Relaxed structures: Nb6RhAu

In Nb6RhAu, one Nb atom in 24 was replaced by V, Zr or Hf. All runs used one cell of 32 atoms, in which the atoms and the lattice relaxed.

Nb6RhAu (Pm-3), relaxed in HSE06:
{"group": "Pm-3", "cell": {"a": 5.162}, "sites": [["Au", "1b", 0.5, 0.5, 0.5], ["Nb", "6g", 0, 0.2463, 0.5], ["Rh", "1a", 0, 0, 0]]}

V substituting for Nb in Nb6RhAu (Pm-3), 1 in 24, relaxed in r2SCAN:
{"group": "Imm2", "cell": {"a": 10.342, "b": 10.344, "c": 10.322}, "sites": [["Au", "4c", 0.2481, 0.5, 0.7483], ["Au", "4c", 0.2499, 0, 0.7506], ["Nb", "2a", 0, 0, 0.1226], ["Nb", "2a", 0, 0, 0.3767], ["Nb", "2a", 0, 0, 0.6226], ["Nb", "2a", 0, 0, 0.8774], ["Nb", "2b", 0, 0.5, 0.1227], ["Nb", "2b", 0, 0.5, 0.3845], ["Nb", "2b", 0, 0.5, 0.8714], ["Nb", "8e", 0.1225, 0.2515, 0.7493], ["Nb", "8e", 0.1229, 0.2502, 0.2498], ["Nb", "8e", 0.2479, 0.3732, 0.5006], ["Nb", "8e", 0.2499, 0.3727, 0], ["Rh", "4d", 0, 0.2495, 0.9995], ["Rh", "4d", 0, 0.2522, 0.5013], ["V", "2b", 0, 0.5, 0.6246]]}

V substituting for Nb in Nb6RhAu (Pm-3), 1 in 24, relaxed in PBEsol:
{"group": "Imm2", "cell": {"a": 10.265, "b": 10.267, "c": 10.24}, "sites": [["Au", "4c", 0.248, 0.5, 0.7482], ["Au", "4c", 0.25, 0, 0.7505], ["Nb", "2a", 0, 0, 0.1224], ["Nb", "2a", 0, 0, 0.377], ["Nb", "2a", 0, 0, 0.6224], ["Nb", "2a", 0, 0, 0.8774], ["Nb", "2b", 0, 0.5, 0.1226], ["Nb", "2b", 0, 0.5, 0.3847], ["Nb", "2b", 0, 0.5, 0.8717], ["Nb", "8e", 0.1224, 0.2514, 0.7494], ["Nb", "8e", 0.1227, 0.2501, 0.2499], ["Nb", "8e", 0.2481, 0.3729, 0.5005], ["Nb", "8e", 0.2499, 0.3726, 0.9998], ["Rh", "4d", 0, 0.2497, 0.9995], ["Rh", "4d", 0, 0.2522, 0.5015], ["V", "2b", 0, 0.5, 0.6241]]}

V substituting for Nb in Nb6RhAu (Pm-3), 1 in 24, relaxed in HSE06:
{"group": "Imm2", "cell": {"a": 10.303, "b": 10.303, "c": 10.283}, "sites": [["Au", "4c", 0.2477, 0.5, 0.7477], ["Au", "4c", 0.2497, 0.5, 0.2504], ["Nb", "2a", 0, 0, 0.123], ["Nb", "2a", 0, 0, 0.3761], ["Nb", "2a", 0, 0, 0.6227], ["Nb", "2a", 0, 0, 0.8772], ["Nb", "2b", 0, 0.5, 0.1228], ["Nb", "2b", 0, 0.5, 0.385], ["Nb", "2b", 0, 0.5, 0.8696], ["Nb", "8e", 0.1229, 0.251, 0.7497], ["Nb", "8e", 0.1232, 0.25, 0.2499], ["Nb", "8e", 0.2481, 0.3733, 0.5002], ["Nb", "8e", 0.2499, 0.1267, 0.4999], ["Rh", "4d", 0, 0.2497, 0.0001], ["Rh", "4d", 0, 0.2528, 0.5016], ["V", "2b", 0, 0.5, 0.6251]]}

Zr substituting for Nb in Nb6RhAu (Pm-3), 1 in 24, relaxed in r2SCAN:
{"group": "Imm2", "cell": {"a": 10.379, "b": 10.385, "c": 10.396}, "sites": [["Au", "4d", 0, 0.2496, 0.4978], ["Au", "4d", 0, 0.2502, 0.9988], ["Nb", "2a", 0, 0, 0.1324], ["Nb", "2a", 0, 0, 0.3734], ["Nb", "2a", 0, 0, 0.6209], ["Nb", "2b", 0, 0.5, 0.1266], ["Nb", "2b", 0, 0.5, 0.3725], ["Nb", "2b", 0, 0.5, 0.6265], ["Nb", "2b", 0, 0.5, 0.873], ["Nb", "8e", 0.1268, 0.2498, 0.2488], ["Nb", "8e", 0.1275, 0.2525, 0.7479], ["Nb", "8e", 0.2482, 0.377, 0.5016], ["Nb", "8e", 0.2494, 0.3771, 0.0016], ["Rh", "4c", 0.2482, 0.5, 0.252], ["Rh", "4c", 0.2499, 0, 0.2529], ["Zr", "2a", 0, 0, 0.8723]]}

Zr substituting for Nb in Nb6RhAu (Pm-3), 1 in 24, relaxed in PBEsol:
{"group": "Imm2", "cell": {"a": 10.299, "b": 10.305, "c": 10.313}, "sites": [["Au", "4d", 0, 0.2496, 0.4984], ["Au", "4d", 0, 0.2502, 0.9993], ["Nb", "2a", 0, 0, 0.1321], ["Nb", "2a", 0, 0, 0.3733], ["Nb", "2a", 0, 0, 0.6218], ["Nb", "2b", 0, 0.5, 0.127], ["Nb", "2b", 0, 0.5, 0.3725], ["Nb", "2b", 0, 0.5, 0.6269], ["Nb", "2b", 0, 0.5, 0.873], ["Nb", "8e", 0.127, 0.2499, 0.2492], ["Nb", "8e", 0.1276, 0.2525, 0.7482], ["Nb", "8e", 0.2482, 0.3772, 0.5013], ["Nb", "8e", 0.2496, 0.3773, 0.0012], ["Rh", "4c", 0.2485, 0.5, 0.2512], ["Rh", "4c", 0.2498, 0, 0.252], ["Zr", "2a", 0, 0, 0.8723]]}

Zr substituting for Nb in Nb6RhAu (Pm-3), 1 in 24, relaxed in HSE06:
{"group": "Imm2", "cell": {"a": 10.337, "b": 10.342, "c": 10.361}, "sites": [["Au", "4d", 0, 0.2499, 0.497], ["Au", "4d", 0, 0.2507, 0.9982], ["Nb", "2a", 0, 0, 0.1324], ["Nb", "2a", 0, 0, 0.3735], ["Nb", "2a", 0, 0, 0.6202], ["Nb", "2b", 0, 0.5, 0.1261], ["Nb", "2b", 0, 0.5, 0.3724], ["Nb", "2b", 0, 0.5, 0.6257], ["Nb", "2b", 0, 0.5, 0.8729], ["Nb", "8e", 0.1266, 0.2494, 0.2483], ["Nb", "8e", 0.1272, 0.2525, 0.7475], ["Nb", "8e", 0.2485, 0.3768, 0.502], ["Nb", "8e", 0.2497, 0.3767, 0.0023], ["Rh", "4c", 0.2476, 0.5, 0.253], ["Rh", "4c", 0.2499, 0.5, 0.7539], ["Zr", "2a", 0, 0, 0.8721]]}

Hf substituting for Nb in Nb6RhAu (Pm-3), 1 in 24, relaxed in r2SCAN:
{"group": "Imm2", "cell": {"a": 10.369, "b": 10.376, "c": 10.402}, "sites": [["Au", "4d", 0, 0.2495, 0.9984], ["Au", "4d", 0, 0.25, 0.4978], ["Hf", "2a", 0, 0, 0.8729], ["Nb", "2a", 0, 0, 0.1331], ["Nb", "2a", 0, 0, 0.3734], ["Nb", "2a", 0, 0, 0.6197], ["Nb", "2b", 0, 0.5, 0.1266], ["Nb", "2b", 0, 0.5, 0.3724], ["Nb", "2b", 0, 0.5, 0.6265], ["Nb", "2b", 0, 0.5, 0.873], ["Nb", "8e", 0.1269, 0.2499, 0.2486], ["Nb", "8e", 0.1272, 0.2513, 0.7481], ["Nb", "8e", 0.2489, 0.3772, 0.5013], ["Nb", "8e", 0.2493, 0.377, 0.0016], ["Rh", "4c", 0.2493, 0.5, 0.2528], ["Rh", "4c", 0.2497, 0.5, 0.7528]]}

Hf substituting for Nb in Nb6RhAu (Pm-3), 1 in 24, relaxed in PBEsol:
{"group": "Imm2", "cell": {"a": 10.29, "b": 10.297, "c": 10.319}, "sites": [["Au", "4d", 0, 0.2496, 0.999], ["Au", "4d", 0, 0.2499, 0.4983], ["Hf", "2a", 0, 0, 0.873], ["Nb", "2a", 0, 0, 0.1328], ["Nb", "2a", 0, 0, 0.3734], ["Nb", "2a", 0, 0, 0.6206], ["Nb", "2b", 0, 0.5, 0.127], ["Nb", "2b", 0, 0.5, 0.3725], ["Nb", "2b", 0, 0.5, 0.6269], ["Nb", "2b", 0, 0.5, 0.8731], ["Nb", "8e", 0.1271, 0.25, 0.249], ["Nb", "8e", 0.1274, 0.2515, 0.7483], ["Nb", "8e", 0.2488, 0.3773, 0.501], ["Nb", "8e", 0.2494, 0.3772, 0.0012], ["Rh", "4c", 0.2494, 0.5, 0.2519], ["Rh", "4c", 0.2498, 0.5, 0.7521]]}

Hf substituting for Nb in Nb6RhAu (Pm-3), 1 in 24, relaxed in HSE06:
{"group": "Imm2", "cell": {"a": 10.327, "b": 10.333, "c": 10.37}, "sites": [["Au", "4d", 0, 0.2503, 0.998], ["Au", "4d", 0, 0.2503, 0.4968], ["Hf", "2a", 0, 0, 0.8727], ["Nb", "2a", 0, 0, 0.1334], ["Nb", "2a", 0, 0, 0.3735], ["Nb", "2a", 0, 0, 0.6185], ["Nb", "2b", 0, 0.5, 0.1261], ["Nb", "2b", 0, 0.5, 0.3724], ["Nb", "2b", 0, 0.5, 0.6258], ["Nb", "2b", 0, 0.5, 0.8729], ["Nb", "8e", 0.1267, 0.2496, 0.2481], ["Nb", "8e", 0.127, 0.2515, 0.7476], ["Nb", "8e", 0.2491, 0.377, 0.5018], ["Nb", "8e", 0.2495, 0.3767, 0.0024], ["Rh", "4c", 0.2482, 0.5, 0.2538], ["Rh", "4c", 0.2495, 0.5, 0.7541]]}
